Relaxed structures from a DFT study of these cases:
- the reaction MoO2Cl2 → MoO2Cl* + Cl* at a full inhibitor layer of butanethiol (bound by BuSH + OH* → C4H9S* + H2O; 3.3 per nm²), less one molecule per cell, on amorphous HfO2 with 6.7 OH per nm²
- the reaction [C4H9S]* + MoO2Cl2 → Cl* + [C4H9S]MoO2Cl at a full inhibitor layer of butanethiol (bound by BuSH + OH* → C4H9S* + H2O; 3.3 per nm²), less one molecule per cell, on amorphous HfO2 with 6.7 OH per nm²
- MoO2Cl2 adsorbed on a full inhibitor layer of butanethiol (bound by BuSH + OH* → C4H9S* + H2O; 3.3 per nm²), less one molecule per cell, on amorphous HfO2 with 6.7 OH per nm²
- the reaction O-H* + MoO2Cl2 → O-MoO2Cl* + HCl at a full inhibitor layer of butanethiol (bound by BuSH + OH* → C4H9S* + H2O; 3.3 per nm²), less one molecule per cell, on amorphous HfO2 with 6.7 OH per nm²
- the reaction MoO2Cl2 → MoO2Cl* + Cl* at a full inhibitor layer of butanethiol (bound by BuSH + OH* → C4H9S* + H2O; 3.3 per nm²) on amorphous HfO2 with 6.7 OH per nm²
- the reaction [C4H9S]* + MoO2Cl2 → Cl* + [C4H9S]MoO2Cl at a full inhibitor layer of butanethiol (bound by BuSH + OH* → C4H9S* + H2O; 3.3 per nm²) on amorphous HfO2 with 6.7 OH per nm²
- MoO2Cl2 adsorbed on a full inhibitor layer of butanethiol (bound by BuSH + OH* → C4H9S* + H2O; 3.3 per nm²) on amorphous HfO2 with 6.7 OH per nm²
- the reaction O-H* + MoO2Cl2 → O-MoO2Cl* + HCl at a full inhibitor layer of butanethiol (bound by BuSH + OH* → C4H9S* + H2O; 3.3 per nm²) on amorphous HfO2 with 6.7 OH per nm²

They can include metastable forms and reference structures, such as a clean host or a free molecule. Learned potentials proposed many of the starting structures, and made any amorphous part.

A slab (C12Cl2H38Hf28MoO62S3), relaxed in r2SCAN+rVV10 with the first 49 atoms held:
146
Lattice="11.0452 0 0 -0.3012 10.8186 0 0 0 30" pbc="T T F"
H 3.936 6.808 6
O 4.147 7.473 6.655
H 0.503 1.544 7.021
H 2.618 3.776 7.005
O 1.034 0.885 7.479
O 1.971 3.436 7.627
H 6.892 8.544 7.691
O 1.544 9.102 7.87
O 9.528 8.735 8.066
Hf 3.057 7.979 8.209
H 4.377 10.627 8.22
O 2.018 6.307 8.3
O 4.565 9.685 8.312
O 6.901 8.257 8.61
Hf -0.088 9.996 8.559
O 10.165 4.413 8.75
Hf 2.333 1.742 8.914
O 4.261 1.958 8.916
Hf 1.026 4.792 8.981
H 6.879 6.044 8.958
O 9.872 0.572 9.287
O 6.962 5.309 9.578
O 7.571 2.533 9.751
Hf 8.725 8.243 9.782
O 1.72 0.124 9.932
Hf 5.617 9.168 10.042
O 1.548 3.061 10.13
Hf 8.717 4.309 10.109
O 3.958 7.954 10.117
Hf 5.618 2.347 10.356
O 9.403 6.454 10.389
O 10.53 9.066 10.431
O 5.564 0.263 10.567
Hf 8.797 1.012 10.78
O 7.66 9.826 10.836
O 0.983 5.385 10.872
O 5.046 4.194 10.951
O 6.887 7.56 10.973
O 9.74 2.813 11.216
Hf 6.206 5.764 11.69
O 1.466 8.172 11.661
Hf 0.733 10.249 11.7
Hf -0.152 6.857 11.828
Hf 0.517 3.438 11.92
O 7.726 4.499 11.956
O 4.279 2.079 12.061
O 6.846 1.814 12.203
Hf 3.387 7.977 12.179
O 5.192 9.052 12.168
O 9.972 0.189 12.257
O 1.008 1.501 12.362
O 4.183 6.154 12.365
O 10.281 5.032 12.614
O 2.805 10.188 12.595
Hf 5.136 0.318 12.685
Hf 7.377 8.711 12.739
Hf 4.03 3.96 12.807
O 9.398 8.121 12.798
O 2.042 4.116 13.179
O 6.837 6.864 13.399
O 6.663 10.445 13.541
Hf 7.39 3.183 13.591
O 5.783 4.387 13.609
O 0.428 9.901 13.712
O 0.389 6.849 13.907
Hf 10.777 1.069 13.992
O 8.844 1.789 14.284
O -0.029 3.143 14.257
O 3.035 8.067 14.26
O 3.807 2.783 14.548
O 4.425 0.165 14.65
Hf 10.273 5.126 14.599
Hf 10.128 8.607 14.741
Hf 2.231 10.093 14.746
O 8.269 4.742 14.823
O 7.888 8.695 14.921
O 6.467 1.917 15.013
H 4.838 7.273 15.007
O 1.564 1.17 15.075
Hf 1.927 3.316 15.126
Hf 7.886 0.246 15.158
Hf 7.492 6.643 15.284
O 3.283 5.229 15.357
Hf 1.878 6.832 15.401
O 9.578 10.529 15.351
O 9.515 6.829 15.609
O 5.409 6.917 15.711
O 0.824 5.027 15.843
O 0.915 8.605 15.816
Hf 4.677 1.713 16
H 6.426 3.616 16.82
O 2.992 2.833 16.893
O 5.462 3.606 16.857
Hf 4.479 5.437 16.89
O 3.004 7.059 17.174
S 3.13 10.425 17.223
H 8.83 3.96 17.261
S 6.801 0.579 17.421
H 1.213 0.448 17.522
H 3.154 7.969 17.484
H 10.88 2.443 17.631
H 2.785 2.666 17.823
S 6.865 6.238 17.805
H 9.713 5.335 17.922
H 5.638 9.241 18.003
H 0.959 8.759 18.086
C 9.062 4.495 18.193
C 1.622 10.793 18.203
H 0.709 3.848 18.276
C 0.04 3.024 18.54
H 7.342 9.402 18.45
C 6.37 9.9 18.469
H 10.045 10.255 18.548
C 7.78 5.014 18.817
O 3.646 5.089 18.782
C 1.009 9.552 18.834
H 2.214 0.699 18.965
H 7.091 4.197 19.041
H 3.018 5.802 18.971
H 9.876 7.813 19.015
C 9.797 3.557 19.145
H 0.562 2.366 19.237
H 9.137 2.725 19.413
C 10.642 9.811 19.355
O 3.715 2.523 19.479
H 4.695 7.764 19.45
H 1.644 9.191 19.65
H 7.989 5.52 19.762
C 9.979 8.527 19.839
H 5.334 0.012 19.864
C 5.974 10.271 19.889
H 10.026 4.092 20.072
H 8.984 8.716 20.246
H 10.668 10.551 20.163
H 7.031 0.129 20.299
Mo 3.718 3.859 20.535
C 4.622 8.176 20.459
H 3.696 8.753 20.524
H 10.574 8.048 20.62
H 6.738 8.44 20.74
O 5.306 4.326 20.835
C 5.826 9.046 20.793
Cl 1.916 5.345 20.972
H 4.541 7.333 21.148
H 5.746 9.389 21.828
Cl 3.184 2.784 22.482

A slab (C12Cl2H38Hf28MoO62S3), relaxed in r2SCAN+rVV10 with the first 49 atoms held:
146
Lattice="11.0452 0 0 -0.3012 10.8186 0 0 0 30" pbc="T T F"
H 3.936 6.808 6
O 4.147 7.473 6.655
H 0.503 1.544 7.021
H 2.618 3.776 7.005
O 1.034 0.885 7.479
O 1.971 3.436 7.627
H 6.892 8.544 7.691
O 1.544 9.102 7.87
O 9.528 8.735 8.066
Hf 3.057 7.979 8.209
H 4.377 10.627 8.22
O 2.018 6.307 8.3
O 4.565 9.685 8.312
O 6.901 8.257 8.61
Hf -0.088 9.996 8.559
O 10.165 4.413 8.75
Hf 2.333 1.742 8.914
O 4.261 1.958 8.916
Hf 1.026 4.792 8.981
H 6.879 6.044 8.958
O 9.872 0.572 9.287
O 6.962 5.309 9.578
O 7.571 2.533 9.751
Hf 8.725 8.243 9.782
O 1.72 0.124 9.932
Hf 5.617 9.168 10.042
O 1.548 3.061 10.13
Hf 8.717 4.309 10.109
O 3.958 7.954 10.117
Hf 5.618 2.347 10.356
O 9.403 6.454 10.389
O 10.53 9.066 10.431
O 5.564 0.263 10.567
Hf 8.797 1.012 10.78
O 7.66 9.826 10.836
O 0.983 5.385 10.872
O 5.046 4.194 10.951
O 6.887 7.56 10.973
O 9.74 2.813 11.216
Hf 6.206 5.764 11.69
O 1.466 8.172 11.661
Hf 0.733 10.249 11.7
Hf -0.152 6.857 11.828
Hf 0.517 3.438 11.92
O 7.726 4.499 11.956
O 4.279 2.079 12.061
O 6.846 1.814 12.203
Hf 3.387 7.977 12.179
O 5.192 9.052 12.168
O 9.967 0.186 12.259
O 1.006 1.499 12.359
O 4.176 6.151 12.359
O 10.28 5.034 12.606
O 2.802 10.184 12.594
Hf 5.135 0.319 12.686
Hf 7.375 8.713 12.737
Hf 4.028 3.961 12.805
O 9.396 8.114 12.801
O 2.041 4.128 13.18
O 6.812 6.873 13.401
O 6.662 10.445 13.54
Hf 7.381 3.182 13.598
O 5.779 4.393 13.612
O 0.424 9.894 13.71
O 0.404 6.843 13.907
Hf 10.771 1.068 13.99
O -0.032 3.142 14.246
O 8.838 1.791 14.29
O 3.045 8.067 14.274
O 3.794 2.779 14.545
O 4.416 0.159 14.647
Hf 10.281 5.127 14.587
Hf 10.133 8.609 14.741
Hf 2.225 10.087 14.744
O 8.28 4.746 14.806
O 7.892 8.702 14.92
O 6.455 1.912 15.016
O 1.555 1.163 15.063
Hf 1.922 3.307 15.124
Hf 7.883 0.245 15.159
H 4.861 7.457 15.163
Hf 7.502 6.656 15.272
O 3.311 5.237 15.392
Hf 1.889 6.824 15.411
O 9.577 10.529 15.351
O 9.521 6.83 15.598
O 0.827 5.018 15.843
O 5.448 7.033 15.817
O 0.917 8.595 15.821
Hf 4.652 1.708 16.006
O 5.38 3.602 16.828
O 2.922 2.785 16.89
H 6.34 3.559 16.907
Hf 4.523 5.489 16.903
H 8.106 3.91 17.063
O 2.992 7.032 17.214
S 3.109 10.431 17.223
S 6.78 0.589 17.411
H 1.239 0.572 17.54
H 10.324 2.985 17.579
H 3.111 7.935 17.556
S 7.062 5.976 17.74
H 2.748 2.676 17.832
H 9.958 5.419 17.885
C 8.035 4.444 18.018
H 0.789 8.903 18.096
H 5.69 9.239 18.051
C 1.929 0.054 18.212
C 9.438 4.703 18.531
C 6.338 9.97 18.535
C 10.221 3.395 18.595
H 1.146 4.288 18.646
H 7.336 9.537 18.641
H 7.476 3.84 18.733
H 10.034 10.524 18.723
O 3.861 5.075 18.855
C 0.956 9.671 18.855
H 2.271 0.756 18.975
H 9.646 2.653 19.16
C 0.543 3.584 19.228
H 3.262 5.75 19.198
H 1.084 2.638 19.301
H 9.721 8.102 19.272
O 3.982 2.455 19.352
H 9.384 5.156 19.527
C 10.662 10.046 19.486
H 5.267 7.58 19.588
H 1.615 9.24 19.618
H 5.084 0.021 19.719
C 5.779 10.413 19.878
H 3.828 8.454 20.15
C 9.944 8.83 20.057
H 0.451 3.985 20.238
H 6.704 0.401 20.277
H -0.228 10.794 20.271
O 5.959 4.109 20.356
C 4.826 8.107 20.439
Mo 4.33 3.701 20.46
H 9.001 9.106 20.533
H 10.559 8.328 20.808
C 5.699 9.272 20.889
H 6.706 8.902 21.109
H 4.704 7.376 21.238
Cl 2.817 5.186 21.49
H 5.309 9.678 21.826
Cl 4.319 2.454 22.381

A slab (C12Cl2H38Hf28MoO62S3), relaxed in r2SCAN+rVV10 with the first 49 atoms held:
146
Lattice="11.0452 0 0 -0.3012 10.8186 0 0 0 30" pbc="T T F"
H 3.936 6.808 6
O 4.147 7.473 6.655
H 0.503 1.544 7.021
H 2.618 3.776 7.005
O 1.034 0.885 7.479
O 1.971 3.436 7.627
H 6.892 8.544 7.691
O 1.544 9.102 7.87
O 9.528 8.735 8.066
Hf 3.057 7.979 8.209
H 4.377 10.627 8.22
O 2.018 6.307 8.3
O 4.565 9.685 8.312
O 6.901 8.257 8.61
Hf -0.088 9.996 8.559
O 10.165 4.413 8.75
Hf 2.333 1.742 8.914
O 4.261 1.958 8.916
Hf 1.026 4.792 8.981
H 6.879 6.044 8.958
O 9.872 0.572 9.287
O 6.962 5.309 9.578
O 7.571 2.533 9.751
Hf 8.725 8.243 9.782
O 1.72 0.124 9.932
Hf 5.617 9.168 10.042
O 1.548 3.061 10.13
Hf 8.717 4.309 10.109
O 3.958 7.954 10.117
Hf 5.618 2.347 10.356
O 9.403 6.454 10.389
O 10.53 9.066 10.431
O 5.564 0.263 10.567
Hf 8.797 1.012 10.78
O 7.66 9.826 10.836
O 0.983 5.385 10.872
O 5.046 4.194 10.951
O 6.887 7.56 10.973
O 9.74 2.813 11.216
Hf 6.206 5.764 11.69
O 1.466 8.172 11.661
Hf 0.733 10.249 11.7
Hf -0.152 6.857 11.828
Hf 0.517 3.438 11.92
O 7.726 4.499 11.956
O 4.279 2.079 12.061
O 6.846 1.814 12.203
Hf 3.387 7.977 12.179
O 5.192 9.052 12.168
O 9.976 0.192 12.258
O 1.012 1.502 12.365
O 4.187 6.155 12.369
O 10.281 5.035 12.615
O 2.806 10.189 12.594
Hf 5.139 0.317 12.686
Hf 7.377 8.707 12.741
Hf 4.034 3.96 12.805
O 9.399 8.125 12.8
O 2.044 4.112 13.172
O 6.836 6.861 13.402
O 6.669 10.443 13.533
Hf 7.395 3.179 13.587
O 5.787 4.38 13.606
O 0.432 9.908 13.718
O 0.385 6.851 13.91
Hf 10.781 1.072 13.996
O -0.031 3.148 14.249
O 8.848 1.786 14.287
O 3.024 8.072 14.258
O 3.811 2.781 14.545
O 4.428 0.16 14.65
Hf 10.268 5.13 14.6
Hf 10.128 8.605 14.744
Hf 2.234 10.093 14.749
O 8.266 4.739 14.83
O 7.882 8.693 14.926
O 6.469 1.9 14.996
H 4.833 7.132 14.96
O 1.569 1.19 15.089
Hf 1.926 3.33 15.112
Hf 7.89 0.235 15.155
O 3.268 5.231 15.316
Hf 7.483 6.635 15.292
Hf 1.877 6.835 15.404
O 9.581 10.525 15.351
O 9.511 6.83 15.614
O 5.391 6.818 15.692
O 0.817 5.027 15.844
O 0.916 8.609 15.822
Hf 4.692 1.718 15.99
O 5.527 3.576 16.842
H 6.489 3.603 16.796
O 3.057 2.969 16.899
Hf 4.446 5.343 16.887
O 2.998 7.008 17.184
S 3.121 10.462 17.226
H 8.812 3.973 17.308
S 6.806 0.564 17.415
H 1.213 0.514 17.516
H 3.149 7.901 17.533
H 10.888 2.505 17.691
H 2.838 2.761 17.819
S 6.819 6.233 17.805
H 9.683 5.37 17.934
H 5.621 9.233 17.992
H 0.882 8.848 18.095
C 1.918 0.039 18.201
C 9.042 4.53 18.227
H 0.706 3.919 18.328
H 7.336 9.363 18.41
C 6.372 9.876 18.451
C 0.042 3.092 18.597
H 10.038 10.408 18.647
O 3.691 5.07 18.83
C 7.758 5.051 18.846
C 0.988 9.632 18.847
H 2.219 0.767 18.957
H 3.111 5.814 19.047
H 7.079 4.233 19.094
C 9.791 3.619 19.194
H 9.797 7.972 19.154
H 0.566 2.441 19.3
O 3.803 2.516 19.445
H 4.655 7.776 19.444
C 10.656 9.946 19.428
H 9.144 2.782 19.478
H 1.643 9.245 19.635
H 7.967 5.583 19.777
C 6.009 10.237 19.882
H 5.077 10.814 19.883
C 9.965 8.696 19.959
H 10.015 4.17 20.113
H -0.297 10.69 20.227
H 7.087 0.077 20.284
H 8.996 8.932 20.404
C 4.622 8.169 20.464
Mo 3.773 3.809 20.556
H 3.713 8.766 20.57
H 10.572 8.205 20.723
H 6.752 8.375 20.682
C 5.858 9.003 20.773
O 5.35 4.273 20.904
Cl 1.996 5.301 21.055
H 4.543 7.315 21.138
H 5.818 9.331 21.815
Cl 3.203 2.636 22.437

A slab (C12H38Hf28O60S3), relaxed in r2SCAN+rVV10 with the first 49 atoms held:
141
Lattice="11.0452 0 0 -0.3012 10.8186 0 0 0 30" pbc="T T F"
H 3.936 6.808 6
O 4.147 7.473 6.655
H 0.503 1.544 7.021
H 2.618 3.776 7.005
O 1.034 0.885 7.479
O 1.971 3.436 7.627
H 6.892 8.544 7.691
O 1.544 9.102 7.87
O 9.528 8.735 8.066
Hf 3.057 7.979 8.209
H 4.377 10.627 8.22
O 2.018 6.307 8.3
O 4.565 9.685 8.312
O 6.901 8.257 8.61
Hf -0.088 9.996 8.559
O 10.165 4.413 8.75
Hf 2.333 1.742 8.914
O 4.261 1.958 8.916
Hf 1.026 4.792 8.981
H 6.879 6.044 8.958
O 9.872 0.572 9.287
O 6.962 5.309 9.578
O 7.571 2.533 9.751
Hf 8.725 8.243 9.782
O 1.72 0.124 9.932
Hf 5.617 9.168 10.042
O 1.548 3.061 10.13
Hf 8.717 4.309 10.109
O 3.958 7.954 10.117
Hf 5.618 2.347 10.356
O 9.403 6.454 10.389
O 10.53 9.066 10.431
O 5.564 0.263 10.567
Hf 8.797 1.012 10.78
O 7.66 9.826 10.836
O 0.983 5.385 10.872
O 5.046 4.194 10.951
O 6.887 7.56 10.973
O 9.74 2.813 11.216
Hf 6.206 5.764 11.69
O 1.466 8.172 11.661
Hf 0.733 10.249 11.7
Hf -0.152 6.857 11.828
Hf 0.517 3.438 11.92
O 7.726 4.499 11.956
O 4.279 2.079 12.061
O 6.846 1.814 12.203
Hf 3.387 7.977 12.179
O 5.192 9.052 12.168
O 9.97 0.191 12.26
O 1.007 1.501 12.362
O 4.182 6.153 12.362
O 10.281 5.031 12.616
O 2.803 10.187 12.593
Hf 5.135 0.318 12.682
Hf 7.38 8.715 12.736
Hf 4.023 3.961 12.804
O 9.399 8.123 12.794
O 2.038 4.122 13.184
O 6.842 6.865 13.395
O 6.664 10.449 13.538
Hf 7.385 3.186 13.59
O 5.778 4.389 13.607
O 0.428 9.899 13.711
O 0.387 6.848 13.91
Hf 10.784 1.073 13.996
O 8.845 1.796 14.279
O -0.025 3.142 14.274
O 3.034 8.066 14.259
O 3.796 2.772 14.534
O 4.427 0.164 14.643
Hf 10.271 5.125 14.601
Hf 10.129 8.607 14.74
Hf 2.232 10.09 14.739
O 8.263 4.747 14.825
O 7.893 8.701 14.916
O 6.468 1.926 15.028
O 1.58 1.162 15.07
Hf 1.937 3.322 15.148
H 4.858 7.415 15.054
Hf 7.885 0.258 15.152
Hf 7.485 6.656 15.277
O 3.277 5.212 15.386
Hf 1.882 6.828 15.408
O 9.577 10.534 15.351
O 9.509 6.832 15.612
O 5.433 7.022 15.734
O 0.911 8.604 15.819
O 0.816 5.033 15.858
Hf 4.65 1.718 15.995
H 6.368 3.622 16.666
O 5.415 3.616 16.812
O 2.913 2.694 16.941
Hf 4.482 5.505 16.915
H 8.595 3.81 17.222
O 3.009 7.105 17.167
S 3.152 10.396 17.22
S 6.813 0.563 17.43
H 3.155 8.035 17.424
H 1.267 0.482 17.497
H 10.616 2.221 17.491
H 3.037 3.287 17.711
H 9.6 5.113 17.842
S 6.866 6.239 17.821
H 5.651 9.203 17.927
H 0.504 3.584 18.13
C 8.901 4.323 18.143
H 0.874 8.833 18.098
C 1.958 0.002 18.19
H 7.376 9.318 18.293
C 10.865 2.777 18.404
C 6.415 9.826 18.391
O 3.583 4.799 18.555
H 10.079 10.447 18.681
C 7.693 4.946 18.814
C 1.008 9.614 18.849
H 2.262 0.749 18.925
H 2.938 5.319 19.04
H 0.351 2.093 19.064
C 9.61 3.331 19.056
H 6.94 4.192 19.053
H 9.773 8.013 19.153
H 8.924 2.515 19.308
H 4.593 7.767 19.347
C 10.69 9.956 19.448
H 1.666 9.207 19.626
H 7.989 5.433 19.746
C 6.103 10.103 19.853
H 5.181 10.692 19.917
H 9.871 3.829 19.996
C 9.964 8.722 19.966
H -0.237 10.686 20.257
H 6.902 10.726 20.268
C 4.659 8.068 20.394
H 9.003 8.98 20.415
H 6.807 8.164 20.478
H 3.791 8.693 20.615
H 10.558 8.204 20.724
C 5.953 8.821 20.674
H 4.589 7.159 20.996
H 5.997 9.078 21.736

A slab (C12Cl2H38Hf28MoO62S3), relaxed in r2SCAN+rVV10 with the first 49 atoms held:
146
Lattice="11.0452 0 0 -0.3012 10.8186 0 0 0 30" pbc="T T F"
H 3.936 6.808 6
O 4.147 7.473 6.655
H 0.503 1.544 7.021
H 2.618 3.776 7.005
O 1.034 0.885 7.479
O 1.971 3.436 7.627
H 6.892 8.544 7.691
O 1.544 9.102 7.87
O 9.528 8.735 8.066
Hf 3.057 7.979 8.209
H 4.377 10.627 8.22
O 2.018 6.307 8.3
O 4.565 9.685 8.312
O 6.901 8.257 8.61
Hf -0.088 9.996 8.559
O 10.165 4.413 8.75
Hf 2.333 1.742 8.914
O 4.261 1.958 8.916
Hf 1.026 4.792 8.981
H 6.879 6.044 8.958
O 9.872 0.572 9.287
O 6.962 5.309 9.578
O 7.571 2.533 9.751
Hf 8.725 8.243 9.782
O 1.72 0.124 9.932
Hf 5.617 9.168 10.042
O 1.548 3.061 10.13
Hf 8.717 4.309 10.109
O 3.958 7.954 10.117
Hf 5.618 2.347 10.356
O 9.403 6.454 10.389
O 10.53 9.066 10.431
O 5.564 0.263 10.567
Hf 8.797 1.012 10.78
O 7.66 9.826 10.836
O 0.983 5.385 10.872
O 5.046 4.194 10.951
O 6.887 7.56 10.973
O 9.74 2.813 11.216
Hf 6.206 5.764 11.69
O 1.466 8.172 11.661
Hf 0.733 10.249 11.7
Hf -0.152 6.857 11.828
Hf 0.517 3.438 11.92
O 7.726 4.499 11.956
O 4.279 2.079 12.061
O 6.846 1.814 12.203
Hf 3.387 7.977 12.179
O 5.192 9.052 12.168
O 9.981 0.191 12.255
O 1.013 1.501 12.366
O 4.198 6.157 12.379
O 10.277 5.042 12.614
O 2.809 10.19 12.589
Hf 5.14 0.313 12.681
Hf 7.385 8.701 12.741
Hf 4.038 3.962 12.808
O 9.406 8.128 12.81
O 2.043 4.101 13.155
O 6.849 6.851 13.397
O 6.687 10.442 13.519
Hf 7.412 3.172 13.576
O 5.794 4.355 13.608
O 0.441 9.913 13.727
O 0.386 6.852 13.924
Hf 10.786 1.073 13.998
O -0.041 3.157 14.228
O 8.851 1.773 14.295
O 3.001 8.086 14.259
O 3.8 2.773 14.546
O 4.443 0.146 14.641
Hf 10.261 5.138 14.602
O 8.261 4.73 14.842
H 4.852 6.879 14.827
Hf 10.136 8.601 14.761
Hf 2.239 10.089 14.758
O 7.869 8.688 14.936
O 6.486 1.861 14.979
O 1.56 1.222 15.101
Hf 1.911 3.354 15.089
Hf 7.89 0.214 15.155
O 3.248 5.233 15.224
Hf 7.471 6.624 15.296
O 9.581 10.519 15.349
Hf 1.88 6.834 15.419
O 5.372 6.683 15.623
O 9.504 6.828 15.623
O 0.8 5.016 15.848
O 0.92 8.615 15.849
Hf 4.711 1.728 15.955
H 6.548 3.609 16.634
O 5.599 3.531 16.782
O 3.114 3.145 16.928
Hf 4.4 5.243 16.869
O 2.945 6.813 17.222
S 3.124 10.587 17.2
H 8.617 3.923 17.39
S 6.798 0.501 17.45
H 1.23 0.642 17.615
H 10.686 2.455 17.741
H 2.802 2.967 17.824
S 6.732 6.248 17.786
H 9.55 5.317 17.913
H 6.058 8.979 17.859
H 2.841 7.308 18.049
C 2.01 0.227 18.257
H 0.54 3.878 18.298
C 8.894 4.516 18.273
H 0.883 9.075 18.345
C 6.179 9.85 18.503
C 10.925 3.066 18.621
H 2.363 1.005 18.94
O 4.011 4.893 18.868
C 7.651 5.124 18.899
H 5.821 1.683 19.048
C 1.206 9.851 19.047
H 5.211 10.054 18.958
H 8.166 9.263 19.061
C 9.658 3.628 19.248
H 6.943 4.354 19.215
H 0.424 2.435 19.324
H 10.274 10.638 19.397
H 9.011 2.809 19.58
H 2.029 9.429 19.632
C 7.256 9.628 19.55
H 7.911 5.712 19.781
C 0.057 10.215 19.979
H 7.513 10.584 20.022
Cl 5.031 1.963 20.057
H 9.917 4.206 20.141
O 3.04 7.214 20.129
H 6.459 7.716 20.144
H 10.238 8.23 20.111
Mo 3.623 5.644 20.453
C 6.797 8.639 20.624
H 0.685 0.184 20.668
C 10.621 9.01 20.775
H 4.768 9.364 20.975
H 7.662 8.367 21.236
O 5.024 5.778 21.391
H 0.395 8.576 21.353
Cl 2.031 4.409 21.517
C 5.692 9.176 21.526
H 9.823 9.279 21.469
H 5.993 10.113 22.002
H 5.457 8.454 22.309

A slab (C12ClH37Hf28MoO62S3), relaxed in r2SCAN+rVV10 with the first 49 atoms held:
144
Lattice="11.0452 0 0 -0.3012 10.8186 0 0 0 30" pbc="T T F"
H 3.936 6.808 6
O 4.147 7.473 6.655
H 0.503 1.544 7.021
H 2.618 3.776 7.005
O 1.034 0.885 7.479
O 1.971 3.436 7.627
H 6.892 8.544 7.691
O 1.544 9.102 7.87
O 9.528 8.735 8.066
Hf 3.057 7.979 8.209
H 4.377 10.627 8.22
O 2.018 6.307 8.3
O 4.565 9.685 8.312
O 6.901 8.257 8.61
Hf -0.088 9.996 8.559
O 10.165 4.413 8.75
Hf 2.333 1.742 8.914
O 4.261 1.958 8.916
Hf 1.026 4.792 8.981
H 6.879 6.044 8.958
O 9.872 0.572 9.287
O 6.962 5.309 9.578
O 7.571 2.533 9.751
Hf 8.725 8.243 9.782
O 1.72 0.124 9.932
Hf 5.617 9.168 10.042
O 1.548 3.061 10.13
Hf 8.717 4.309 10.109
O 3.958 7.954 10.117
Hf 5.618 2.347 10.356
O 9.403 6.454 10.389
O 10.53 9.066 10.431
O 5.564 0.263 10.567
Hf 8.797 1.012 10.78
O 7.66 9.826 10.836
O 0.983 5.385 10.872
O 5.046 4.194 10.951
O 6.887 7.56 10.973
O 9.74 2.813 11.216
Hf 6.206 5.764 11.69
O 1.466 8.172 11.661
Hf 0.733 10.249 11.7
Hf -0.152 6.857 11.828
Hf 0.517 3.438 11.92
O 7.726 4.499 11.956
O 4.279 2.079 12.061
O 6.846 1.814 12.203
Hf 3.387 7.977 12.179
O 5.192 9.052 12.168
O 9.98 0.192 12.256
O 1.013 1.502 12.367
O 4.198 6.158 12.382
O 10.278 5.042 12.614
O 2.807 10.191 12.589
Hf 5.143 0.314 12.684
Hf 7.383 8.702 12.74
Hf 4.04 3.96 12.809
O 9.405 8.129 12.809
O 2.045 4.104 13.156
O 6.848 6.852 13.398
O 6.684 10.44 13.521
Hf 7.412 3.17 13.577
O 5.796 4.358 13.606
O 0.44 9.913 13.727
O 0.384 6.855 13.922
Hf 10.783 1.074 14
O -0.04 3.157 14.228
O 8.851 1.774 14.301
O 2.999 8.087 14.258
O 4.437 0.148 14.642
O 3.802 2.776 14.553
Hf 10.261 5.138 14.601
O 8.262 4.73 14.844
H 4.852 6.868 14.831
Hf 10.134 8.601 14.759
Hf 2.238 10.093 14.756
O 7.871 8.688 14.934
O 6.479 1.861 14.967
O 1.559 1.221 15.105
Hf 1.914 3.354 15.086
Hf 7.89 0.208 15.161
O 3.244 5.233 15.238
Hf 7.471 6.623 15.296
Hf 1.877 6.839 15.416
O 9.583 10.517 15.352
O 5.373 6.672 15.626
O 9.504 6.828 15.624
O 0.8 5.019 15.847
O 0.919 8.617 15.851
Hf 4.722 1.723 15.963
H 6.545 3.61 16.657
O 5.592 3.545 16.775
O 3.107 3.155 16.937
Hf 4.393 5.245 16.876
O 2.957 6.84 17.211
S 3.119 10.582 17.209
S 6.781 0.531 17.424
H 8.766 4.038 17.386
H 1.214 0.632 17.598
H 10.897 2.653 17.795
H 2.747 2.991 17.816
S 6.739 6.249 17.791
H 5.881 9.06 17.921
H 9.594 5.464 17.997
H 2.974 7.458 17.958
C 1.993 0.229 18.249
C 8.974 4.613 18.3
H 0.649 4.108 18.415
H 0.862 9.081 18.36
C 6.167 9.919 18.529
C 0.022 3.257 18.695
H 8.145 9.15 18.832
H 2.329 1.021 18.925
O 3.994 4.9 18.901
C 7.669 5.119 18.891
H 6.996 4.292 19.133
C 1.188 9.863 19.054
H 5.289 10.21 19.104
C 9.745 3.735 19.279
H 0.568 2.64 19.411
C 7.34 9.587 19.433
H 10.256 10.65 19.392
H 9.13 2.873 19.559
H 2.012 9.446 19.641
H 7.851 5.675 19.813
O 3.562 7.519 19.926
H 7.74 10.507 19.876
C 0.041 10.246 19.982
H 6.389 7.776 20.099
H 9.936 4.298 20.198
H 10.238 8.259 20.165
Mo 3.74 5.886 20.387
C 6.923 8.618 20.544
H 0.668 0.233 20.65
C 10.612 9.059 20.809
H 7.823 8.202 21.005
H 5.113 9.628 21.217
O 5.094 5.762 21.394
H 0.387 8.647 21.402
Cl 1.862 5.185 21.467
H 9.81 9.34 21.494
C 6.056 9.255 21.622
H 6.573 10.092 22.1
H 5.808 8.525 22.394
